Relaxed structures from a DFT study of Si on As's site at the Ga core of the 90° Shockley partial in GaAs (F-43m)

They can include metastable forms and reference structures, such as a clean host or a free molecule. Learned potentials proposed many of the starting structures, and made any amorphous part.

The defect in the dipole's cell (As287Ga288Si, charge -1), relaxed in r2SCAN:
576
Lattice="19.6274 -19.6999 0.0151 21.968 19.6999 -0.0305 0 0 16.0337" pbc="T T T"
Ga 22.723 -15.998 0.009
As 15.68 -13.529 0.01
As 22.625 -13.54 0.007
Ga 18.003 -12.708 0.011
As 10.981 -10.246 0.021
As 17.971 -10.249 0.008
Ga 20.292 -9.433 0.006
As 20.326 -6.975 0.006
As 27.202 -6.992 -0.001
Ga 22.643 -6.152 0.002
Ga 29.505 -6.203 0.019
Ga 8.596 -6.107 0.017
Ga 15.707 -6.132 0
As 8.507 -3.652 0.016
As 22.764 -3.691 0.001
As 29.561 -3.743 0.012
Ga 3.81 -2.863 0.014
Ga 18.188 -2.86 0
Ga 25.083 -2.862 -0.007
As 18.526 -0.418 0.001
Ga 1.105 0.416 0.021
As 35.444 2.83 0.004
As 21.138 2.873 -0.004
Si 14.358 2.984 -0.007
Ga 16.569 3.72 -0.003
Ga 23.465 3.707 -0.007
Ga 37.756 3.714 -0.012
As 30.601 6.109 0.03
As 16.718 6.167 0.005
As 23.579 6.163 -0.002
Ga 18.992 6.99 -0.002
Ga 25.906 6.978 0.002
Ga 32.938 6.965 0
As 12.133 9.402 -0.014
As 19.024 9.439 0.002
As 25.945 9.439 -0.002
Ga 14.427 10.197 0.025
Ga 21.317 10.266 -0.006
Ga 28.27 10.266 0.01
As 21.28 12.722 -0.01
As 28.247 12.729 -0.006
Ga 16.684 13.461 -0.009
Ga 23.581 13.546 -0.012
As 23.472 16.001 -0.022
Ga 18.846 16.799 -0.02
As 3.446 -0.414 0.077
Ga 7.916 0.399 0.055
Ga 30.584 3.624 0.085
As 14.402 12.64 0.068
Ga 31.87 -3.017 0.215
Ga 13.941 0.681 0.276
As 32.427 -0.626 0.723
Ga 11.688 0.601 1.291
As 34.721 -0.615 1.742
Ga 12.181 -6.039 1.943
As 12.243 -3.56 1.852
As 28.79 -0.473 1.949
Ga 24.323 0.428 1.932
As 10.977 2.923 1.903
Ga 13.243 3.796 1.902
Ga 8.712 7.001 1.941
As 16.98 -16.814 2.011
Ga 19.287 -15.985 2.015
As 19.171 -13.533 2.012
As 26.049 -13.509 1.987
Ga 14.472 -12.739 2.016
Ga 21.479 -12.716 2.009
As 14.467 -10.258 2.009
As 21.441 -10.26 2.006
As 28.308 -10.264 1.987
Ga 30.618 -9.514 1.999
Ga 9.817 -9.381 2.03
Ga 16.804 -9.429 2.014
Ga 23.744 -9.435 2.006
As 30.604 -7.084 2.007
As 16.842 -6.963 2.018
As 23.77 -6.982 2.005
As 9.83 -6.891 2.016
Ga 26.075 -6.176 2
Ga 19.179 -6.149 2.011
As 5.025 -3.667 2.026
As 19.306 -3.69 2.015
As 26.166 -3.717 1.998
Ga 35.103 -3.035 2.007
Ga 21.642 -2.855 2.001
Ga 28.469 -2.931 2.013
Ga 14.689 -2.802 1.982
As 21.97 -0.407 1.983
Ga 17.491 0.421 2.035
Ga 39.27 0.432 1.971
As 4.237 2.871 1.998
As 17.718 2.874 1.993
As 24.636 2.875 1.987
Ga 34.153 3.578 2.008
Ga 6.495 3.749 1.958
Ga 20.012 3.692 2.008
Ga 27.006 3.673 1.997
As 27.086 6.142 2
As 34.1 6.079 1.995
As 13.262 6.226 2.01
As 20.125 6.151 2.001
Ga 29.433 6.949 2.04
Ga 15.564 6.969 1.997
Ga 22.428 6.985 2.003
As 15.579 9.411 2.024
As 22.47 9.445 2.001
As 29.462 9.436 2.014
Ga 17.865 10.235 2.006
Ga 24.782 10.273 2.001
As 17.829 12.686 2.007
As 24.759 12.734 1.995
Ga 20.112 13.522 1.996
Ga 27.078 13.573 2.001
As 20.002 15.977 1.984
Ga 22.282 16.817 1.98
As 21.955 19.274 1.985
Ga 32.889 -6.306 2.114
Ga 7.348 -2.787 2.063
As 15.205 -0.403 2.065
Ga 4.652 0.423 2.064
As 31.707 2.775 2.137
As 32.853 -3.873 2.238
As 7.034 -0.335 2.201
Ga 31.033 0.399 2.453
As 11.753 -0.357 3.638
Ga 11.2 -2.739 3.917
As 38.072 -0.429 3.913
Ga 27.644 0.408 3.903
Ga 35.69 0.417 3.879
As 14.268 2.879 3.95
Ga 9.861 3.792 3.909
As 9.847 6.228 3.942
As 20.438 -16.824 4.017
Ga 22.733 -15.997 4.02
As 15.676 -13.54 4.014
As 22.62 -13.546 4.013
Ga 18.001 -12.717 4.014
Ga 24.914 -12.726 4.005
As 10.982 -10.257 4.026
As 17.973 -10.259 4.012
As 24.867 -10.278 4.007
Ga 27.164 -9.483 3.996
Ga 13.306 -9.381 4.005
Ga 20.293 -9.44 4.01
As 20.329 -6.983 4.009
As 27.159 -7.047 4.004
As 13.325 -6.894 3.983
Ga 29.467 -6.336 4.01
Ga 22.642 -6.153 4.006
Ga 15.685 -6.107 4.023
Ga 8.674 -5.994 4.027
As 29.46 -3.919 4.001
As 36.234 -3.768 4.032
As 22.761 -3.698 4.002
As 15.783 -3.646 4.031
As 8.702 -3.489 4.031
Ga 3.784 -2.876 4.018
Ga 25.074 -2.875 3.998
Ga 18.163 -2.846 4.018
As 3.442 -0.422 4.016
As 25.347 -0.421 3.973
Ga 1.126 0.421 3.994
Ga 14.053 0.408 4.048
Ga 20.871 0.421 4.024
As 28.148 2.832 4.024
As 21.159 2.872 4.005
As 35.414 2.86 3.996
As 7.57 2.999 3.991
Ga 16.57 3.667 3.99
Ga 23.486 3.703 3.998
Ga 37.753 3.702 3.978
As 16.674 6.129 4.005
As 23.594 6.165 4
Ga 12.138 7.017 3.998
Ga 18.97 6.952 4.002
Ga 25.922 6.99 4.002
Ga 32.939 6.951 4.008
As 12.125 9.446 4.013
As 19.007 9.409 4.006
As 25.968 9.46 4.001
Ga 14.437 10.188 4.035
Ga 21.302 10.247 4.004
Ga 28.299 10.306 4.01
As 21.268 12.704 4
As 28.306 12.789 3.999
Ga 16.685 13.479 4.018
Ga 23.569 13.532 3.996
As 23.454 15.987 3.987
Ga 18.848 16.818 3.98
As 18.525 -0.405 4.074
Ga 30.568 3.615 4.132
As 30.595 6.102 4.073
As 14.42 12.62 4.078
Ga 31.669 -3.044 4.242
Ga 8.075 0.611 4.289
As 31.154 -0.639 4.769
Ga 10.313 0.6 5.332
As 28.851 -0.62 5.762
As 34.775 -0.479 5.927
Ga 39.248 0.42 5.928
As 10.938 2.926 5.902
As 16.957 -16.824 6.016
Ga 19.271 -15.997 6.019
As 19.161 -13.542 6.021
As 26.044 -13.505 6.025
Ga 14.509 -12.698 6.019
Ga 21.471 -12.725 6.019
As 21.433 -10.269 6.017
As 28.308 -10.262 6.002
As 14.486 -10.231 6.006
Ga 30.609 -9.483 6.031
Ga 9.817 -9.387 6.03
Ga 16.82 -9.423 6.015
Ga 23.735 -9.446 6.009
As 30.601 -7.052 6.04
As 16.858 -6.966 6.011
As 23.756 -6.995 6.012
As 9.829 -6.897 6.029
Ga 19.191 -6.151 6.013
Ga 26.061 -6.205 6.01
Ga 12.178 -6.047 6.009
As 26.128 -3.757 6.01
As 4.998 -3.698 6.015
As 19.32 -3.697 6.008
As 12.233 -3.564 6.008
Ga 28.425 -3.025 5.985
Ga 21.654 -2.864 6.009
Ga 35.076 -2.944 6.018
Ga 7.307 -2.809 6.013
As 21.99 -0.417 6.018
Ga 24.306 0.439 5.998
As 4.23 2.876 6.014
As 17.692 2.865 6.008
As 24.623 2.884 6.01
Ga 13.235 3.705 5.967
Ga 20.008 3.683 6.003
Ga 26.976 3.701 6.003
Ga 34.233 3.694 6.038
Ga 6.497 3.753 6.018
As 20.119 6.144 6.007
As 13.252 6.159 5.989
As 27.076 6.162 6.014
As 34.154 6.157 6.011
Ga 15.552 6.948 6.012
Ga 8.712 6.996 5.96
Ga 22.428 6.973 6.004
Ga 29.419 6.977 6.049
As 15.571 9.394 6.037
As 22.466 9.433 6.006
As 29.456 9.454 6.022
Ga 17.864 10.215 6.01
Ga 24.779 10.257 6.005
As 17.836 12.664 6.01
As 24.749 12.717 5.999
Ga 20.112 13.527 6.002
Ga 27.065 13.549 5.997
As 20.002 15.986 5.989
Ga 22.285 16.825 5.989
As 21.972 19.286 5.964
Ga 32.897 -6.294 6.092
Ga 14.646 -2.776 6.055
As 6.75 -0.4 6.093
Ga 4.47 0.413 6.054
Ga 17.325 0.42 6.071
As 32.865 -3.858 6.172
As 14.932 -0.329 6.197
As 31.908 2.827 6.151
Ga 32.549 0.444 6.459
As 10.198 -0.385 7.642
Ga 10.818 -2.77 7.914
As 25.509 -0.421 7.938
Ga 27.899 0.419 7.898
Ga 35.928 0.393 7.883
Ga 9.875 3.767 7.923
As 20.426 -16.826 8.026
Ga 22.719 -15.998 8.026
As 15.68 -13.529 8.027
As 22.623 -13.54 8.023
Ga 18.004 -12.71 8.027
Ga 24.907 -12.681 8.016
As 17.972 -10.252 8.024
As 10.981 -10.247 8.038
As 24.878 -10.237 8.016
Ga 13.316 -9.411 8.015
Ga 20.293 -9.435 8.022
Ga 27.183 -9.44 8.004
As 20.327 -6.977 8.022
As 27.201 -6.99 8.016
As 13.357 -6.941 7.991
Ga 22.644 -6.153 8.019
Ga 29.503 -6.199 8.036
Ga 8.596 -6.111 8.034
Ga 15.707 -6.137 8.017
As 36.225 -3.796 8.005
As 8.504 -3.656 8.034
As 15.835 -3.683 8.011
As 22.767 -3.693 8.017
As 29.56 -3.741 8.029
Ga 3.808 -2.865 8.031
Ga 18.194 -2.866 8.017
Ga 25.085 -2.863 8.01
As 18.536 -0.423 8.018
As 38.223 -0.436 7.965
Ga 1.103 0.415 8.037
Ga 20.854 0.422 8.001
As 35.444 2.829 8.02
As 7.628 2.879 7.998
As 21.141 2.871 8.012
As 28.188 2.859 7.983
As 14.356 3 8.007
Ga 16.64 3.744 8.016
Ga 23.47 3.707 8.01
Ga 37.756 3.713 8.004
As 30.602 6.109 8.047
As 9.84 6.203 7.961
As 16.706 6.181 8.022
As 23.58 6.163 8.014
Ga 12.141 6.973 7.992
Ga 18.998 6.984 8.015
Ga 25.908 6.978 8.019
Ga 32.938 6.965 8.017
As 12.131 9.408 8.004
As 19.019 9.434 8.019
As 25.945 9.439 8.015
Ga 14.428 10.198 8.042
Ga 21.315 10.261 8.01
Ga 28.27 10.265 8.027
As 21.277 12.718 8.007
As 28.246 12.728 8.011
Ga 16.685 13.46 8.007
Ga 23.58 13.543 8.004
As 23.47 15.999 7.995
Ga 18.846 16.798 7.996
As 3.443 -0.415 8.093
Ga 7.907 0.398 8.075
Ga 30.586 3.624 8.102
As 14.402 12.64 8.085
Ga 31.87 -3.016 8.232
Ga 13.891 0.617 8.287
As 32.427 -0.625 8.74
Ga 11.646 0.611 9.325
As 34.721 -0.615 9.759
As 12.245 -3.564 9.87
Ga 24.327 0.427 9.949
As 10.968 2.933 9.911
As 16.979 -16.815 10.028
Ga 19.286 -15.985 10.033
As 19.171 -13.533 10.029
As 26.045 -13.507 10.004
Ga 14.472 -12.741 10.033
Ga 21.478 -12.716 10.026
As 14.468 -10.26 10.026
As 21.441 -10.261 10.024
As 28.305 -10.259 10.004
Ga 30.615 -9.51 10.018
Ga 9.817 -9.382 10.047
Ga 16.805 -9.434 10.029
Ga 23.744 -9.435 10.024
As 30.603 -7.08 10.024
As 16.845 -6.968 10.033
As 23.77 -6.982 10.023
As 9.83 -6.892 10.033
Ga 19.181 -6.152 10.028
Ga 26.075 -6.176 10.018
Ga 12.182 -6.043 9.96
As 5.023 -3.668 10.043
As 19.31 -3.693 10.032
As 26.167 -3.717 10.016
Ga 35.103 -3.035 10.024
Ga 21.645 -2.857 10.017
Ga 28.469 -2.931 10.031
Ga 14.692 -2.805 9.995
As 28.79 -0.472 9.967
As 21.975 -0.41 10
Ga 17.501 0.411 10.049
Ga 39.269 0.432 9.988
As 4.233 2.871 10.014
As 17.714 2.868 10.023
As 24.64 2.874 10.002
Ga 34.154 3.578 10.026
Ga 20.015 3.694 10.021
Ga 27.009 3.673 10.013
Ga 6.489 3.751 9.975
Ga 13.216 3.813 9.989
As 27.088 6.142 10.017
As 34.101 6.078 10.012
As 13.267 6.235 10.02
As 20.124 6.151 10.021
Ga 8.706 7.008 9.962
Ga 15.572 6.974 10.031
Ga 22.43 6.985 10.02
As 15.578 9.414 10.043
As 22.469 9.444 10.018
As 29.463 9.436 10.031
Ga 17.866 10.234 10.026
Ga 24.782 10.272 10.018
As 17.828 12.685 10.024
As 24.759 12.733 10.012
Ga 20.112 13.521 10.013
Ga 27.077 13.572 10.018
As 20.001 15.976 10
Ga 22.281 16.816 9.997
As 21.954 19.273 10.002
Ga 32.889 -6.306 10.132
Ga 7.346 -2.789 10.081
As 15.211 -0.397 10.08
Ga 4.646 0.422 10.081
Ga 29.434 6.949 10.057
As 7.027 -0.337 10.219
As 31.708 2.775 10.155
As 32.853 -3.873 10.255
Ga 31.033 0.399 10.471
As 11.76 -0.356 11.653
Ga 11.199 -2.741 11.931
As 38.072 -0.429 11.931
Ga 27.644 0.408 11.921
Ga 35.69 0.417 11.897
Ga 9.852 3.8 11.941
As 20.438 -16.824 12.034
Ga 22.732 -15.996 12.038
As 15.676 -13.541 12.032
As 22.62 -13.545 12.031
Ga 18.001 -12.717 12.031
Ga 24.913 -12.725 12.025
As 10.982 -10.257 12.043
As 17.973 -10.259 12.03
As 24.867 -10.278 12.025
Ga 27.163 -9.483 12.016
Ga 13.306 -9.382 12.022
Ga 20.293 -9.44 12.028
As 20.329 -6.983 12.027
As 27.159 -7.047 12.023
As 13.326 -6.896 12
Ga 29.467 -6.336 12.029
Ga 22.642 -6.153 12.024
Ga 15.686 -6.11 12.033
Ga 8.674 -5.993 12.044
As 29.459 -3.919 12.018
As 36.234 -3.768 12.048
As 15.786 -3.651 12.04
As 22.761 -3.698 12.02
As 8.702 -3.488 12.047
Ga 3.783 -2.876 12.036
Ga 25.074 -2.875 12.016
Ga 18.164 -2.846 12.032
As 3.44 -0.422 12.034
As 25.347 -0.421 11.991
Ga 1.125 0.421 12.011
Ga 20.87 0.421 12.038
As 28.148 2.832 12.042
As 14.271 2.878 11.977
As 21.161 2.872 12.017
As 35.414 2.86 12.013
As 7.566 2.996 12.001
Ga 16.572 3.669 12.028
Ga 23.486 3.702 12.009
Ga 37.753 3.702 11.995
As 16.675 6.13 12.034
As 9.847 6.233 11.956
As 23.595 6.165 12.017
Ga 12.142 7.014 12.028
Ga 18.971 6.953 12.026
Ga 25.922 6.99 12.018
Ga 32.939 6.951 12.025
As 12.126 9.444 12.024
As 19.007 9.409 12.025
As 25.968 9.46 12.018
Ga 21.302 10.247 12.022
Ga 28.299 10.306 12.027
As 21.268 12.704 12.017
As 28.306 12.789 12.016
Ga 16.685 13.479 12.036
Ga 23.569 13.532 12.013
As 23.453 15.987 12.003
Ga 18.848 16.818 11.997
As 18.525 -0.405 12.093
Ga 14.062 0.406 12.071
Ga 30.568 3.615 12.149
As 30.595 6.102 12.09
Ga 14.437 10.188 12.057
As 14.42 12.62 12.095
Ga 31.669 -3.044 12.259
Ga 8.077 0.607 12.303
As 31.154 -0.639 12.787
Ga 10.314 0.613 13.345
As 28.851 -0.62 13.78
As 34.775 -0.479 13.944
Ga 39.248 0.42 13.945
As 10.945 2.932 13.906
As 16.958 -16.823 14.033
Ga 19.272 -15.997 14.037
As 19.161 -13.541 14.039
As 26.047 -13.507 14.042
Ga 14.509 -12.697 14.036
Ga 21.472 -12.724 14.037
As 21.433 -10.268 14.035
As 28.31 -10.265 14.019
As 14.486 -10.231 14.023
Ga 30.612 -9.489 14.049
Ga 9.817 -9.386 14.047
Ga 16.819 -9.421 14.032
Ga 23.735 -9.446 14.027
As 16.856 -6.963 14.027
As 23.756 -6.995 14.03
As 9.829 -6.897 14.046
Ga 26.061 -6.205 14.028
Ga 19.189 -6.149 14.03
Ga 12.177 -6.044 14.024
As 26.127 -3.757 14.028
As 4.999 -3.697 14.031
As 19.317 -3.695 14.026
As 12.235 -3.562 14.021
Ga 28.425 -3.025 14.003
Ga 21.651 -2.861 14.026
Ga 35.077 -2.944 14.035
Ga 7.308 -2.806 14.031
As 21.985 -0.415 14.036
Ga 24.302 0.44 14.015
As 4.233 2.876 14.03
As 17.7 2.87 14.036
As 24.619 2.885 14.025
Ga 20.007 3.681 14.015
Ga 26.973 3.701 14.019
Ga 6.501 3.751 14.036
As 13.251 6.14 14
As 20.12 6.143 14.027
As 27.075 6.162 14.031
As 34.154 6.157 14.028
Ga 15.544 6.942 14.046
Ga 8.716 6.992 13.984
Ga 22.426 6.973 14.021
As 22.467 9.433 14.023
As 29.456 9.454 14.039
Ga 17.862 10.215 14.03
Ga 24.78 10.258 14.021
As 17.836 12.664 14.027
As 24.749 12.717 14.016
Ga 20.113 13.527 14.019
Ga 27.065 13.55 14.014
As 20.003 15.987 14.006
Ga 22.285 16.826 14.006
As 21.972 19.286 13.982
As 30.602 -7.056 14.056
Ga 32.897 -6.294 14.109
Ga 14.651 -2.775 14.061
As 6.75 -0.399 14.11
Ga 4.471 0.413 14.07
Ga 17.315 0.429 14.086
Ga 13.268 3.668 14.052
Ga 34.233 3.694 14.055
Ga 29.418 6.977 14.066
As 15.572 9.391 14.056
As 32.865 -3.858 14.189
As 14.929 -0.338 14.218
As 31.907 2.827 14.169
Ga 32.549 0.444 14.476
As 10.207 -0.378 15.651
Ga 10.82 -2.761 15.926
Ga 27.896 0.42 15.915
Ga 35.928 0.393 15.9
Ga 9.889 3.751 15.944
As 20.429 -16.826 16.043
Ga 24.91 -12.683 16.033
As 24.88 -10.238 16.033
Ga 13.315 -9.408 16.032
Ga 27.186 -9.442 16.022
As 13.356 -6.937 16.008
As 36.225 -3.795 16.021
As 15.831 -3.68 16.027
As 25.505 -0.42 15.955
As 38.223 -0.436 15.982
Ga 20.845 0.424 16.018
As 7.632 2.879 16.014
As 28.184 2.86 16
As 9.849 6.192 15.978
Ga 12.152 6.964 16.007
